Relaxed structures: P42/mnm MgF2(101) on P21/c ZrO2(110)

3 cells of MgF2(101) on 2 of ZrO2(110), with [1-1-1] along [1-10]; the film is strained by +3.8% and −1.4% in the plane and −0.8% along its normal. The learned potential PET-MAD placed the film on the substrate, for up to three pairs of terminations. DFT then relaxed up to 6 Å on each side of the interface, with the rest of the substrate held and the rest of the film rigid, and the same atoms of each slab alone.

The strained slab of P42/mnm MgF2(101) alone (96 F and 48 Mg atoms), relaxed in r2SCAN+rVV10:
144
Lattice="-0.8306 7.2795 0 -10.6364 0 0 0 0 33.6" pbc="T T F"
F -6.412 1.907 7.238
F -10.235 4.333 7.239
F -3.421 6.761 7.238
F -0.778 1.713 7.262
F -4.601 4.14 7.262
F -8.423 6.566 7.261
Mg -7.906 1.028 8.019
Mg -4.735 2.396 8.021
Mg -1.092 3.454 8.02
Mg -8.558 4.822 8.021
Mg -4.914 5.881 8.02
Mg -1.744 7.249 8.021
F -9.668 0.176 8.701
F -4.707 0.41 8.699
F -2.854 2.601 8.701
F -8.531 2.837 8.698
F -6.676 5.029 8.701
F -1.715 5.263 8.699
F -1.647 0.252 9.803
F -7.318 0.483 9.796
F -5.47 2.678 9.803
F -0.504 2.909 9.796
F -9.292 5.105 9.803
F -4.327 5.336 9.796
Mg -5.512 0.799 10.508
Mg -2.146 2.039 10.51
Mg -9.335 3.226 10.508
Mg -5.969 4.466 10.509
Mg -2.521 5.652 10.508
Mg -9.791 6.892 10.509
F -3.743 1.14 11.283
F -9.426 1.377 11.274
F -7.565 3.567 11.284
F -2.611 3.803 11.274
F -0.751 5.993 11.283
F -6.434 6.23 11.274
F -6.335 1.229 12.277
F -1.391 1.473 12.268
F -10.157 3.655 12.277
F -5.214 3.9 12.268
F -3.343 6.082 12.277
F -9.036 6.326 12.268
Mg -3.003 0.581 13.04
Mg -10.233 1.795 13.041
Mg -6.825 3.008 13.04
Mg -3.419 4.221 13.041
Mg -10.648 5.434 13.04
Mg -7.241 6.648 13.041
F -8.454 2.122 13.806
F -3.487 2.353 13.801
F -1.64 4.549 13.806
F -7.309 4.78 13.801
F -5.462 6.975 13.806
F -11.132 7.206 13.801
F -0.435 2.191 14.787
F -6.106 2.421 14.783
F -4.257 4.617 14.787
F -9.929 4.847 14.783
F -8.079 7.044 14.787
F -3.115 7.274 14.783
Mg -0.504 0.323 15.548
Mg -7.733 1.536 15.547
Mg -4.326 2.749 15.548
Mg -0.919 3.962 15.547
Mg -8.149 5.176 15.548
Mg -4.742 6.389 15.547
F -9.361 0.65 16.313
F -4.395 0.881 16.308
F -2.547 3.077 16.313
F -8.217 3.307 16.308
F -6.369 5.503 16.313
F -1.403 5.734 16.308
F -1.342 0.718 17.295
F -7.014 0.948 17.29
F -5.165 3.145 17.295
F -10.836 3.375 17.29
F -8.987 5.571 17.295
F -4.022 5.801 17.29
Mg -8.641 0.063 18.055
Mg -5.234 1.277 18.055
Mg -1.827 2.49 18.055
Mg -9.056 3.703 18.055
Mg -5.649 4.916 18.055
Mg -2.242 6.13 18.055
F -3.455 1.604 18.82
F -9.124 1.835 18.815
F -7.277 4.031 18.82
F -2.311 4.261 18.815
F -11.1 6.457 18.82
F -6.133 6.688 18.815
F -6.072 1.673 19.802
F -1.108 1.903 19.797
F -9.895 4.099 19.802
F -4.93 4.329 19.797
F -3.081 6.526 19.802
F -8.752 6.755 19.797
Mg -2.734 1.018 20.562
Mg -9.964 2.231 20.562
Mg -6.557 3.444 20.562
Mg -3.15 4.658 20.562
Mg -10.379 5.87 20.562
Mg -6.972 7.084 20.562
F -4.362 0.132 21.327
F -10.032 0.363 21.323
F -8.185 2.558 21.327
F -3.218 2.789 21.323
F -1.371 4.985 21.327
F -7.04 5.216 21.323
F -6.957 0.217 22.323
F -2.001 0.45 22.313
F -10.779 2.644 22.323
F -5.824 2.876 22.313
F -3.965 5.07 22.323
F -9.646 5.303 22.313
Mg -0.231 0.794 23.084
Mg -7.423 1.982 23.082
Mg -4.054 3.22 23.084
Mg -0.61 4.408 23.082
Mg -7.876 5.647 23.084
Mg -4.432 6.835 23.082
F -9.066 1.118 23.799
F -4.092 1.343 23.791
F -2.252 3.544 23.799
F -7.915 3.769 23.791
F -6.074 5.971 23.799
F -1.101 6.196 23.791
F -1.04 1.184 24.896
F -6.711 1.413 24.893
F -4.862 3.611 24.896
F -10.533 3.839 24.893
F -8.684 6.037 24.896
F -3.719 6.266 24.893
Mg -8.473 0.571 25.572
Mg -4.829 1.63 25.571
Mg -1.659 2.998 25.572
Mg -8.652 4.056 25.571
Mg -5.481 5.424 25.572
Mg -1.838 6.483 25.571
F -8.781 2.314 26.34
F -1.967 4.74 26.34
F -5.79 7.167 26.34
F -3.153 2.121 26.365
F -6.975 4.547 26.365
F -10.797 6.974 26.365
